Relaxed structures: In0.375Ga0.625As/In0.25Al0.75As on In0.25Ga0.75As(001)

Each layer is strained to the substrate's lattice, and an alloy is one quasirandom cell.

A superlattice of the two layers (Al17As48Ga15In16), relaxed in r2SCAN:
96
Lattice="8.1459 0 0 0 8.1459 0 0 0 34.9275" pbc="T T T"
Ga 4.107 4.107 0.748
Ga 8.113 4.117 0.704
Ga 4.112 8.102 0.728
In 8.121 8.119 0.752
As 2.03 4.161 2.072
As 6.118 4.162 2.147
As 2.154 8.051 2.185
As 6 8.049 2.259
In 2.078 2.071 3.634
Ga 2.073 6.068 3.623
In 6.072 2.069 3.687
Ga 6.077 6.067 3.676
As 0.014 6.103 4.993
As 4.062 5.997 5.113
As 0.017 2.026 5.18
As 4.059 2.139 5.301
In 0.008 4.114 6.688
Ga 4.068 4.112 6.699
In 0.008 8.09 6.692
In 4.068 8.097 6.694
As 2.14 4.093 8.197
As 6.009 4.094 8.188
As 2.037 8.138 8.309
As 6.111 8.138 8.3
Ga 2.071 2.075 9.627
Ga 6.077 2.075 9.626
Ga 2.07 6.083 9.624
Ga 6.078 6.083 9.624
As 0.004 6.006 10.934
As 0.004 2.15 10.979
As 4.071 6.116 11.039
As 4.071 2.032 11.084
Ga 4.067 4.105 12.433
In 0.011 8.124 12.439
Ga 0.008 4.109 12.451
Ga 4.068 8.113 12.474
As 2.055 4.158 13.843
As 6.093 4.161 13.807
As 6.023 8.054 13.923
As 2.127 8.057 13.957
Ga 6.073 6.069 15.34
In 2.083 2.071 15.408
In 6.068 2.072 15.353
Ga 2.077 6.07 15.386
As 8.122 6.004 16.713
As 4.103 6.082 16.843
As 8.123 2.137 16.903
As 4.104 2.043 17.037
Al 4.11 4.105 18.332
Al 8.102 4.115 18.29
Al 4.117 8.1 18.303
In 8.097 8.095 18.282
As 2.022 4.107 19.605
As 2.128 8.116 19.68
As 6.116 4.091 19.787
As 6.013 8.132 19.863
In 2.043 2.057 21.209
Al 6.096 2.052 21.225
Al 6.097 6.096 21.228
In 2.045 6.091 21.271
As 4.164 2.046 22.739
As 8.049 2.037 22.722
As 4.191 6.099 22.74
As 8.026 6.11 22.723
Al 4.113 4.081 24.106
Al 8.095 4.082 24.105
Al 4.116 8.136 24.108
Al 8.098 8.138 24.105
As 2.041 4.168 25.413
As 2.033 8.051 25.429
As 6.094 4.07 25.544
As 6.109 0.003 25.56
In 2.054 2.045 26.934
Al 6.093 2.047 26.932
Al 2.05 6.099 26.924
Al 6.095 6.099 26.933
As 8.134 6.017 28.289
As 4.188 2.026 28.446
As 8.033 2.13 28.374
As 4.086 6.119 28.363
Al 4.116 4.086 29.776
Al 8.088 4.089 29.806
Al 4.126 8.132 29.816
In 8.084 8.128 29.827
As 2.043 4.059 31.061
As 2.136 0.017 31.194
As 6.081 4.083 31.278
As 5.999 8.144 31.411
In 2.075 6.069 32.699
Al 6.075 6.076 32.732
In 2.074 2.082 32.755
Al 6.073 2.076 32.757
As 8.058 6.03 34.132
As 8.049 2.129 34.203
As 4.166 6.088 34.245
As 4.173 2.05 34.318
